Relaxed structures from a DFT study of tricarbonyl(2,3-dimethylbutadiene)ruthenium adsorbed on bare θ-TaN(0001), ending in Ta

They can include metastable forms and reference structures, such as a clean host or a free molecule. Learned potentials proposed many of the starting structures, and made any amorphous part.

A slab (C9H10N36O3RuTa48), relaxed in r2SCAN+rVV10 with the first 36 atoms held:
107
Lattice="10.1499 0 0 -5.0749 8.79 0 0 0 30" pbc="T T F"
Ta 0 0 5
Ta 5.075 0 5
Ta 2.537 1.465 5
Ta 7.612 1.465 5
Ta 0 2.93 5
Ta 5.075 2.93 5
Ta -2.537 4.395 5
Ta 2.537 4.395 5
Ta 0 5.86 5
Ta 5.075 5.86 5
Ta -2.537 7.325 5
Ta 2.537 7.325 5
N 3.383 0 6.44
N 8.458 0 6.44
N 0.846 1.465 6.44
N 5.921 1.465 6.44
N -1.692 2.93 6.44
N 3.383 2.93 6.44
N 0.846 4.395 6.44
N 5.921 4.395 6.44
N -1.692 5.86 6.44
N 3.383 5.86 6.44
N -4.229 7.325 6.44
N 0.846 7.325 6.44
Ta 0 0 7.88
Ta 5.075 0 7.88
Ta 2.537 1.465 7.88
Ta 7.612 1.465 7.88
Ta 0 2.93 7.88
Ta 5.075 2.93 7.88
Ta -2.537 4.395 7.88
Ta 2.537 4.395 7.88
Ta 0 5.86 7.88
Ta 5.075 5.86 7.88
Ta -2.537 7.325 7.88
Ta 2.537 7.325 7.88
N 3.387 0.004 9.329
N 0.845 1.464 9.325
N 5.919 1.465 9.336
N -1.691 2.928 9.33
N 3.387 2.928 9.335
N 0.849 4.391 9.326
N 5.919 4.391 9.327
N -1.691 5.862 9.321
N 3.379 5.858 9.327
N 0.845 7.329 9.329
N 5.918 7.325 9.324
N 3.378 8.789 9.33
Ta 5.074 0 10.782
Ta 2.536 1.463 10.77
Ta 7.611 1.462 10.774
Ta 0 2.928 10.768
Ta 5.08 2.929 10.781
Ta -2.534 4.4 10.756
Ta 2.54 4.387 10.774
Ta 0.005 5.86 10.758
Ta 5.07 5.857 10.759
Ta -2.538 7.332 10.757
Ta 2.532 7.318 10.769
Ta 5.064 8.788 10.762
N 3.379 0.008 12.202
N 0.822 1.456 12.184
N 5.93 1.456 12.22
N -1.681 2.939 12.195
N 3.39 2.921 12.217
N 0.856 4.384 12.197
N 5.938 4.414 12.177
N 3.374 5.846 12.194
N -1.686 5.89 12.156
N 0.848 7.31 12.195
N 5.91 7.324 12.174
N 3.374 8.759 12.195
Ta 2.456 1.44 13.641
Ta -2.517 4.506 13.615
Ta 0 5.877 13.609
Ta 5.066 5.899 13.619
Ta -2.564 7.307 13.625
Ta -5.033 8.773 13.63
Ta 7.643 1.367 13.662
Ta -0.041 2.948 13.65
Ta 5.171 2.985 13.697
Ta 2.524 4.345 13.663
Ta 2.529 7.232 13.71
Ta -0.022 8.781 13.706
C 4.142 1.507 15.042
O 3.412 2.767 15.024
C 6.937 3.007 15.015
O 8.364 3.011 15.008
C 2.183 8.789 15.259
O 2.487 7.672 15.801
Ru 5.957 1.49 15.924
H 4.974 3.868 17.2
C 5.111 2.823 17.461
H 0.726 7.903 17.524
C 5.567 0.166 17.637
H 7.242 4.384 17.628
H 4.224 2.337 17.847
H -1.682 3.125 17.811
C 6.413 2.43 17.9
H 4.555 0.38 17.959
C 6.651 1.028 18.007
H 8.819 1.061 18.017
C 7.483 3.452 18.141
H 3.016 8.24 18.055
C 7.985 0.475 18.403
H 7.542 3.669 19.212
H 8.06 0.471 19.496

A slab (C9H10N36O3RuTa48), relaxed in r2SCAN+rVV10 with the first 36 atoms held:
107
Lattice="10.1499 0 0 -5.0749 8.79 0 0 0 30" pbc="T T F"
Ta 0 0 5
Ta 5.075 0 5
Ta 2.537 1.465 5
Ta 7.612 1.465 5
Ta 0 2.93 5
Ta 5.075 2.93 5
Ta -2.537 4.395 5
Ta 2.537 4.395 5
Ta 0 5.86 5
Ta 5.075 5.86 5
Ta -2.537 7.325 5
Ta 2.537 7.325 5
N 3.383 0 6.44
N 8.458 0 6.44
N 0.846 1.465 6.44
N 5.921 1.465 6.44
N -1.692 2.93 6.44
N 3.383 2.93 6.44
N 0.846 4.395 6.44
N 5.921 4.395 6.44
N -1.692 5.86 6.44
N 3.383 5.86 6.44
N -4.229 7.325 6.44
N 0.846 7.325 6.44
Ta 0 0 7.88
Ta 5.075 0 7.88
Ta 2.537 1.465 7.88
Ta 7.612 1.465 7.88
Ta 0 2.93 7.88
Ta 5.075 2.93 7.88
Ta -2.537 4.395 7.88
Ta 2.537 4.395 7.88
Ta 0 5.86 7.88
Ta 5.075 5.86 7.88
Ta -2.537 7.325 7.88
Ta 2.537 7.325 7.88
N 0.845 1.466 9.329
N 5.918 1.463 9.321
N 3.377 2.931 9.329
N 8.456 2.931 9.319
N 0.85 4.393 9.327
N 5.919 4.395 9.323
N -1.695 5.863 9.328
N 3.384 5.857 9.33
N -4.228 7.326 9.329
N 0.851 7.324 9.324
N -1.695 8.788 9.327
N 3.386 8.786 9.324
Ta 0.003 0.002 10.774
Ta 2.535 1.464 10.774
Ta 7.61 1.457 10.752
Ta -0.006 2.934 10.762
Ta 5.069 2.928 10.761
Ta 2.538 4.393 10.785
Ta 7.606 4.4 10.759
Ta 0.004 5.861 10.758
Ta 5.075 5.861 10.772
Ta -2.539 7.329 10.782
Ta 2.547 7.323 10.77
Ta 0.003 8.784 10.762
N 8.413 2.926 12.147
N 0.841 1.473 12.207
N 5.911 1.454 12.173
N 3.373 2.923 12.208
N 0.842 4.388 12.191
N 5.908 4.386 12.175
N -1.707 5.876 12.186
N 3.405 5.866 12.208
N -4.234 7.332 12.209
N 0.877 7.339 12.176
N -1.688 8.783 12.194
N 3.398 8.784 12.191
Ta 5.048 0.029 13.626
Ta 7.586 1.457 13.61
Ta -0.139 2.931 13.617
Ta 5.074 2.901 13.623
Ta 7.548 4.334 13.641
Ta 0.034 5.905 13.606
Ta 5.095 5.85 13.64
Ta 0.028 0.025 13.66
Ta 2.576 1.426 13.654
Ta 2.544 4.376 13.716
Ta -2.527 7.279 13.719
Ta 2.614 7.351 13.708
C 1.553 2.958 15.043
O 0.986 1.65 15.052
C -1.33 5.622 15.093
C 1.525 6.192 15.236
O -2.631 5.711 15.381
O 2.316 6.995 15.825
Ru 0.516 4.561 15.863
H -1.338 2.475 17.013
C -0.449 3.032 17.283
H 0.423 2.431 17.501
H 7.401 4.263 17.573
C 1.794 4.6 17.626
H 2.646 5.269 17.59
C -0.622 4.32 17.821
H 2.029 3.569 17.862
H -2.136 5.877 17.945
C 0.533 5.166 17.975
H -0.425 7.109 17.956
C -1.998 4.816 18.136
H 1.327 7.139 18.162
C 0.419 6.595 18.418
H -2.182 4.64 19.201
H 0.287 6.643 19.503

A slab (C9H10N36O3RuTa48), relaxed in r2SCAN+rVV10 with the first 36 atoms held:
107
Lattice="10.1499 0 0 -5.0749 8.79 0 0 0 30" pbc="T T F"
Ta 0 0 5
Ta 5.075 0 5
Ta 2.537 1.465 5
Ta 7.612 1.465 5
Ta 0 2.93 5
Ta 5.075 2.93 5
Ta -2.537 4.395 5
Ta 2.537 4.395 5
Ta 0 5.86 5
Ta 5.075 5.86 5
Ta -2.537 7.325 5
Ta 2.537 7.325 5
N 3.383 0 6.44
N 8.458 0 6.44
N 0.846 1.465 6.44
N 5.921 1.465 6.44
N -1.692 2.93 6.44
N 3.383 2.93 6.44
N 0.846 4.395 6.44
N 5.921 4.395 6.44
N -1.692 5.86 6.44
N 3.383 5.86 6.44
N -4.229 7.325 6.44
N 0.846 7.325 6.44
Ta 0 0 7.88
Ta 5.075 0 7.88
Ta 2.537 1.465 7.88
Ta 7.612 1.465 7.88
Ta 0 2.93 7.88
Ta 5.075 2.93 7.88
Ta -2.537 4.395 7.88
Ta 2.537 4.395 7.88
Ta 0 5.86 7.88
Ta 5.075 5.86 7.88
Ta -2.537 7.325 7.88
Ta 2.537 7.325 7.88
N 8.456 0.003 9.322
N 0.843 1.464 9.323
N 5.919 1.465 9.329
N -1.692 2.931 9.324
N 3.385 2.931 9.329
N 0.849 4.396 9.324
N 5.916 4.391 9.329
N -1.69 5.859 9.32
N 3.384 5.857 9.327
N 0.846 7.327 9.323
N 5.917 7.321 9.323
N -1.689 8.785 9.324
Ta 2.539 1.46 10.757
Ta 7.606 1.468 10.77
Ta 0.002 2.934 10.767
Ta 5.068 2.927 10.781
Ta 2.543 4.394 10.781
Ta 7.611 4.393 10.761
Ta 0.006 5.864 10.76
Ta 5.068 5.856 10.775
Ta -2.537 7.319 10.759
Ta 2.538 7.33 10.763
Ta 0.005 8.788 10.773
Ta 5.071 8.784 10.763
N 8.453 0.018 12.184
N 0.818 1.448 12.154
N 5.943 1.451 12.21
N -1.688 2.935 12.173
N 3.364 2.923 12.214
N 0.846 4.409 12.187
N 5.913 4.394 12.186
N -1.678 5.871 12.169
N 3.388 5.879 12.208
N 0.851 7.341 12.191
N 5.911 7.315 12.184
N -1.671 8.754 12.184
Ta 2.462 1.318 13.598
Ta 7.654 1.466 13.65
Ta -0.001 2.987 13.648
Ta -2.526 4.407 13.629
Ta 0.015 5.897 13.643
Ta -2.578 7.241 13.617
Ta 2.535 7.362 13.627
Ta -0.004 0.015 13.666
Ta 5.093 0.01 13.725
Ta 5.093 2.971 13.701
Ta 2.499 4.421 13.693
Ta 5.084 5.895 13.694
C 5.932 4.188 15.034
C 0.939 1.578 15.105
C 3.882 1.257 15.215
O -0.411 1.499 15.314
O 6.491 5.309 15.432
C 3.084 5.916 15.476
H 0.566 6.449 15.603
Ru 2.524 2.814 15.658
H 2.755 6.982 15.696
O 4.793 0.665 15.851
H 4.067 5.865 15.975
H -0.109 4.883 16.296
C 2.083 5.01 16.251
C 0.698 5.613 16.35
H 4.577 3.946 16.924
H 0.573 6.183 17.28
C 3.694 3.488 17.353
C 2.444 4.163 17.363
H 0.444 3.773 18.137
H 3.898 2.786 18.154
C 1.468 3.91 18.482
H 1.765 3.019 19.034
H 1.471 4.752 19.184

A slab (C9H10N36O3RuTa48), relaxed in rev-vdW-DF2 with the first 36 atoms held:
107
Lattice="10.1844 0 0 -5.0922 8.8199 0 0 0 30.102" pbc="T T F"
Ta 0 0 5.017
Ta 5.092 0 5.017
Ta 2.546 1.47 5.017
Ta 7.638 1.47 5.017
Ta 0 2.94 5.017
Ta 5.092 2.94 5.017
Ta -2.546 4.41 5.017
Ta 2.546 4.41 5.017
Ta 0 5.88 5.017
Ta 5.092 5.88 5.017
Ta -2.546 7.35 5.017
Ta 2.546 7.35 5.017
N 3.394 0 6.462
N 8.487 0 6.462
N 0.849 1.47 6.462
N 5.941 1.47 6.462
N -1.698 2.94 6.462
N 3.395 2.94 6.462
N 0.849 4.41 6.462
N 5.941 4.41 6.462
N -1.698 5.88 6.462
N 3.394 5.88 6.462
N -4.243 7.35 6.462
N 0.849 7.35 6.462
Ta 0 0 7.907
Ta 5.092 0 7.907
Ta 2.546 1.47 7.907
Ta 7.638 1.47 7.907
Ta 0 2.94 7.907
Ta 5.092 2.94 7.907
Ta -2.546 4.41 7.907
Ta 2.546 4.41 7.907
Ta 0 5.88 7.907
Ta 5.092 5.88 7.907
Ta -2.546 7.35 7.907
Ta 2.546 7.35 7.907
N 3.399 0.004 9.36
N 0.848 1.47 9.356
N 5.94 1.47 9.366
N -1.696 2.938 9.361
N 3.399 2.938 9.366
N 0.852 4.407 9.357
N 5.94 4.406 9.357
N -1.696 5.882 9.352
N 3.391 5.878 9.357
N 0.847 7.354 9.36
N 5.938 7.35 9.355
N 3.39 8.819 9.36
Ta 5.092 0.001 10.818
Ta 10.174 0 10.798
Ta 2.545 1.469 10.807
Ta 7.638 1.467 10.81
Ta 0 2.939 10.804
Ta 5.099 2.94 10.817
Ta -2.542 4.416 10.793
Ta 2.55 4.402 10.81
Ta 0.005 5.88 10.797
Ta 5.087 5.877 10.795
Ta 2.54 7.343 10.805
Ta -2.546 7.357 10.793
N 3.391 0.008 12.242
N 0.826 1.464 12.224
N -1.689 2.946 12.236
N 0.859 4.399 12.239
N 5.959 4.432 12.215
N -1.691 5.91 12.197
N 3.383 5.866 12.234
N 0.85 7.338 12.239
N 5.931 7.35 12.212
N 3.386 8.786 12.235
N 5.952 1.461 12.258
N 3.407 2.931 12.255
Ta 2.474 1.442 13.689
Ta 7.664 1.373 13.708
Ta -0.041 2.954 13.692
Ta 5.189 2.997 13.739
Ta 2.534 4.357 13.704
Ta -2.536 4.512 13.664
Ta -0.006 5.895 13.653
Ta 5.085 5.918 13.66
Ta -2.568 7.333 13.667
Ta -5.048 8.799 13.669
Ta -0.03 8.817 13.75
Ta 2.537 7.266 13.753
C 4.152 1.531 15.102
O 3.428 2.817 15.07
C 6.976 3.013 15.076
O 8.425 2.994 15.057
C 2.129 8.802 15.307
O 2.441 7.672 15.848
Ru 5.974 1.497 15.981
H 5.054 3.914 17.263
C 5.157 2.858 17.524
H 0.625 7.932 17.576
C 5.52 0.18 17.695
H 7.34 4.361 17.728
H 4.244 2.399 17.909
H -1.65 3.05 17.892
H 4.505 0.428 18.013
C 6.447 2.42 17.97
C 6.636 1.004 18.077
H 8.814 0.972 18.142
H 2.94 8.191 18.125
C 7.552 3.406 18.228
C 7.945 0.4 18.495
H 7.62 3.605 19.311
H 7.993 0.368 19.597

A slab (C9H10N36O3RuTa48), relaxed in vdW-DF2 with the first 36 atoms held:
107
Lattice="10.427 0 0 -5.2135 9.03 0 0 0 30.819" pbc="T T F"
Ta 0 0 5.137
Ta 5.214 0 5.137
Ta 2.606 1.505 5.137
Ta 7.82 1.505 5.137
Ta 0 3.01 5.137
Ta 5.214 3.01 5.137
Ta -2.606 4.515 5.137
Ta 2.606 4.515 5.137
Ta 0 6.02 5.137
Ta 5.213 6.02 5.137
Ta -2.606 7.525 5.137
Ta 2.606 7.525 5.137
N 3.475 0 6.616
N 8.689 0 6.616
N 0.869 1.505 6.616
N 6.083 1.505 6.616
N -1.738 3.01 6.616
N 3.475 3.01 6.616
N 0.869 4.515 6.616
N 6.083 4.515 6.616
N -1.738 6.02 6.616
N 3.475 6.02 6.616
N -4.345 7.525 6.616
N 0.869 7.525 6.616
Ta 0 0 8.095
Ta 5.214 0 8.095
Ta 2.606 1.505 8.095
Ta 7.82 1.505 8.095
Ta 0 3.01 8.095
Ta 5.214 3.01 8.095
Ta -2.606 4.515 8.095
Ta 2.606 4.515 8.095
Ta 0 6.02 8.095
Ta 5.213 6.02 8.095
Ta -2.606 7.525 8.095
Ta 2.606 7.525 8.095
N 3.479 0.004 9.584
N 0.868 1.505 9.579
N 6.081 1.505 9.591
N -1.737 3.008 9.584
N 3.48 3.007 9.59
N 0.872 4.511 9.581
N 6.081 4.511 9.581
N -1.737 6.021 9.575
N 3.472 6.018 9.581
N 0.868 7.529 9.583
N 6.079 7.525 9.578
N 3.471 9.029 9.585
Ta -2.607 7.531 11.049
Ta 5.213 0.002 11.077
Ta 10.416 0 11.056
Ta 2.608 1.504 11.066
Ta 7.819 1.502 11.07
Ta 0.001 3.007 11.063
Ta 5.221 3.009 11.077
Ta -2.602 4.517 11.051
Ta 2.611 4.507 11.068
Ta 0.004 6.019 11.053
Ta 5.207 6.017 11.051
Ta 2.599 7.52 11.065
N 3.471 0.011 12.53
N 0.854 1.496 12.509
N -1.723 3.014 12.524
N 3.487 3.004 12.545
N 0.881 4.5 12.524
N 6.103 4.533 12.503
N -1.738 6.045 12.48
N 3.459 6.013 12.52
N 0.867 7.509 12.524
N 6.071 7.526 12.493
N 3.462 9.002 12.524
N 6.096 1.496 12.554
Ta 7.86 1.377 14.049
Ta 2.52 1.473 14.026
Ta -0.041 3.025 14.023
Ta 2.583 4.462 14.034
Ta -2.592 4.642 13.995
Ta -0.002 6.038 13.982
Ta 5.202 6.07 13.984
Ta -2.634 7.502 13.994
Ta -5.152 9.01 14.001
Ta 5.32 3.081 14.079
Ta 2.601 7.412 14.094
Ta -0.039 9.011 14.078
C 4.259 1.544 15.43
O 3.517 2.878 15.412
C 7.122 3.075 15.394
O 8.584 3.099 15.418
C 7.503 0.01 15.676
O 2.553 7.906 16.229
Ru 6.111 1.527 16.358
H 5.159 3.949 17.764
C 5.265 2.894 17.993
H 0.665 8.135 18.037
C 5.664 0.162 18.141
H 4.351 2.415 18.317
H 7.428 4.399 18.267
H 4.641 0.394 18.408
C 6.547 2.437 18.439
H 8.629 3.106 18.356
C 6.749 1.018 18.535
H 8.934 0.989 18.593
H 2.953 8.427 18.626
C 7.657 3.434 18.723
C 8.077 0.427 18.966
H 7.741 3.59 19.804
H 8.13 0.428 20.061
